Relaxed point defects in CuNbOTe3KNa (P21/c)

Each is one defect in a periodic cell, named by the atoms that it adds and removes. Nearby atoms may have rearranged, and its site needn't be the most stable one. Unless it was free, the lattice is the bulk crystal's, which may come from another functional.

Sb in place of one Te atom (Cu8K8Na8Nb8O8SbTe23, charge -1), loosely relaxed in r2SCAN:
64
Lattice="5.1589 0 8.2929 10.6135 0 -8.5677 0 15.5971 0" pbc="T T T"
Te 10.003 3.684 -6.908
O 10.341 7.303 -6.909
Na 11.26 0.771 -6.475
Nb 11.414 5.923 -6.452
Nb 8.402 13.731 -6.462
Na 8.398 8.346 -6.446
Te 9.788 11.472 -6.015
O 9.48 15.099 -5.989
K 7.716 1.584 -5.046
Te 6.245 13.812 -4.926
Te 6.191 9.624 -4.754
Cu 7.703 11.707 -4.368
Cu 10.796 3.882 -4.311
Te 12.206 6.06 -3.956
Te 12.356 1.834 -3.726
Te 4.418 1.846 -3.567
K 10.803 14.009 -3.628
O 9.127 0.451 -2.679
Te 8.7 4.04 -2.665
Na 9.846 6.971 -2.251
Nb 7.007 9.669 -2.265
Nb 10.168 1.852 -2.206
Na 7.314 14.868 -2.123
O 8.05 8.261 -1.844
Te 8.488 11.87 -1.779
K 14.222 6.202 -1.056
K 6.341 6.194 -0.859
Te 12.728 9.668 -0.92
Te 4.854 9.631 -0.713
Te 12.786 13.889 -0.673
Te 4.919 13.849 -0.552
Cu 14.223 11.739 -0.322
Cu 6.367 11.705 -0.159
Cu 1.5 3.891 0.029
Cu 9.438 3.895 -0.02
Te 10.88 1.743 0.31
Te 2.979 1.772 0.433
Te 11.009 6.01 0.468
Te 2.972 5.996 0.605
K 9.417 9.315 0.588
K 1.467 9.344 0.752
Sb 7.296 3.766 1.52
O 7.737 7.354 1.473
Na 8.445 0.904 1.932
Nb 8.766 5.94 1.978
Na 5.914 8.469 2.03
Nb 5.684 13.731 1.956
Te 7.107 11.498 2.429
O 6.749 15.108 2.423
K 5.039 1.638 3.289
Te 3.501 13.783 3.466
Te 3.548 9.56 3.641
Cu 4.994 11.699 4.042
Cu 8.078 3.922 4.054
Te 9.516 6.083 4.529
K 8.071 14.069 4.797
O 6.358 0.483 5.74
Te 5.943 4.094 5.724
Na 7.128 7.045 6.095
Nb 7.397 1.885 6.212
Nb 4.292 9.69 6.16
Na 4.509 14.934 6.232
O 5.33 8.293 6.639
Te 5.738 11.911 6.639

Sb in place of one Te atom (Cu8K8Na8Nb8O8SbTe23, charge +1), loosely relaxed in r2SCAN:
64
Lattice="5.1589 0 8.2929 10.6135 0 -8.5677 0 15.5971 0" pbc="T T T"
Te 10.15 3.695 -6.864
O 10.448 7.324 -6.792
Na 11.342 0.686 -6.542
Nb 8.344 13.812 -6.457
Nb 11.535 5.948 -6.364
Na 8.551 8.512 -6.358
Te 9.706 11.548 -5.992
O 9.452 15.161 -6.002
K 7.833 1.646 -5.038
Te 6.15 13.91 -4.905
Te 6.174 9.671 -4.791
Cu 7.628 11.789 -4.361
Cu 10.9 3.888 -4.248
Te 12.324 6.021 -3.858
Te 12.403 1.793 -3.736
K 10.831 13.955 -3.651
O 9.168 0.433 -2.671
Te 8.806 4.037 -2.537
Nb 7.009 9.678 -2.297
Nb 10.24 1.797 -2.188
Na 9.984 7.129 -2.237
Na 7.36 14.809 -2.183
O 8.068 8.27 -1.903
Te 8.482 11.878 -1.794
K 6.291 6.182 -1.198
K 14.213 6.319 -0.863
Te 12.609 9.712 -0.846
Te 4.857 9.609 -0.732
Te 12.74 13.943 -0.671
Te 4.978 13.868 -0.546
Cu 14.117 11.782 -0.275
Cu 6.37 11.678 -0.169
Cu 9.57 3.801 0.043
Te 3.049 1.736 0.136
Cu 1.622 3.941 0.053
Te 10.967 1.653 0.332
Te 11.033 5.98 0.548
K 9.329 9.315 0.59
Te 3.122 5.999 0.684
K 1.511 9.516 0.892
O 7.504 6.924 1.143
Na 8.861 15.399 1.678
Sb 7.741 3.274 1.84
Nb 8.745 5.862 1.888
Na 5.804 8.182 1.972
Nb 5.682 13.622 1.97
Te 7.054 11.377 2.448
O 6.799 14.952 2.464
K 4.981 1.494 3.135
Te 3.464 13.715 3.42
Te 3.609 9.43 3.742
Te 9.294 2.18 4.148
Cu 4.951 11.638 4.069
Cu 7.865 4.374 4.227
Te 9.142 6.617 4.38
K 7.962 13.989 4.921
O 6.188 0.689 5.549
Te 5.861 4.298 5.84
Nb 7.27 2.046 6.015
Na 4.392 15.035 6.142
Nb 4.211 9.741 6.281
Na 7.097 7.328 6.393
Te 5.624 11.982 6.692
O 5.251 8.401 6.89

Sb in place of one Te atom (Cu8K8Na8Nb8O8SbTe23, atomic moments summing to 0.5 μB), loosely relaxed in r2SCAN:
64
Lattice="5.1589 0 8.2929 10.6135 0 -8.5677 0 15.5971 0" pbc="T T T"
Te 10.071 3.684 -6.915
O 10.391 7.308 -6.895
Na 11.296 0.725 -6.517
Nb 8.371 13.759 -6.469
Nb 11.469 5.932 -6.44
Na 8.505 8.452 -6.422
Te 9.764 11.509 -6.011
O 9.452 15.127 -6.003
K 7.737 1.603 -5.072
Te 6.186 13.831 -4.953
Te 6.198 9.618 -4.774
Cu 7.669 11.728 -4.378
Cu 10.833 3.898 -4.322
Te 12.26 6.049 -3.94
Te 12.342 1.826 -3.723
K 10.777 14.013 -3.626
O 9.08 0.487 -2.687
Te 8.726 4.107 -2.697
Na 9.903 7.117 -2.321
Nb 6.993 9.674 -2.27
Nb 10.142 1.873 -2.227
Na 7.281 14.842 -2.184
O 8.041 8.273 -1.832
Te 8.459 11.885 -1.785
K 14.235 6.221 -1.003
K 6.384 6.194 -0.864
Te 12.689 9.67 -0.886
Te 4.834 9.624 -0.725
Te 12.752 13.902 -0.676
Te 4.912 13.858 -0.544
Cu 14.187 11.747 -0.311
Cu 6.342 11.7 -0.161
Cu 9.47 4.002 -0.117
Cu 1.573 3.908 0.035
Te 10.848 1.825 0.306
Te 3.051 1.779 0.394
Te 10.977 6.104 0.443
Te 3.037 6.009 0.619
K 9.355 9.355 0.598
K 1.487 9.387 0.767
O 7.633 7.213 1.482
Sb 7.537 3.573 1.572
Na 8.635 0.391 1.847
Nb 8.812 5.945 1.996
Na 5.854 8.455 2.045
Nb 5.638 13.686 1.973
Te 7.068 11.46 2.444
O 6.715 15.047 2.465
K 5.077 1.561 3.314
Te 3.448 13.749 3.47
Te 3.51 9.526 3.681
Cu 8.073 4.018 4.115
Cu 4.949 11.667 4.057
Te 9.508 6.179 4.526
Te 9.495 1.86 4.58
K 8.014 14.008 4.864
Te 5.968 4.128 5.74
O 6.317 0.51 5.759
Na 7.144 7.134 6.147
Nb 7.386 1.896 6.198
Nb 4.256 9.682 6.193
Na 4.496 14.888 6.239
O 5.304 8.295 6.68
Te 5.702 11.9 6.654
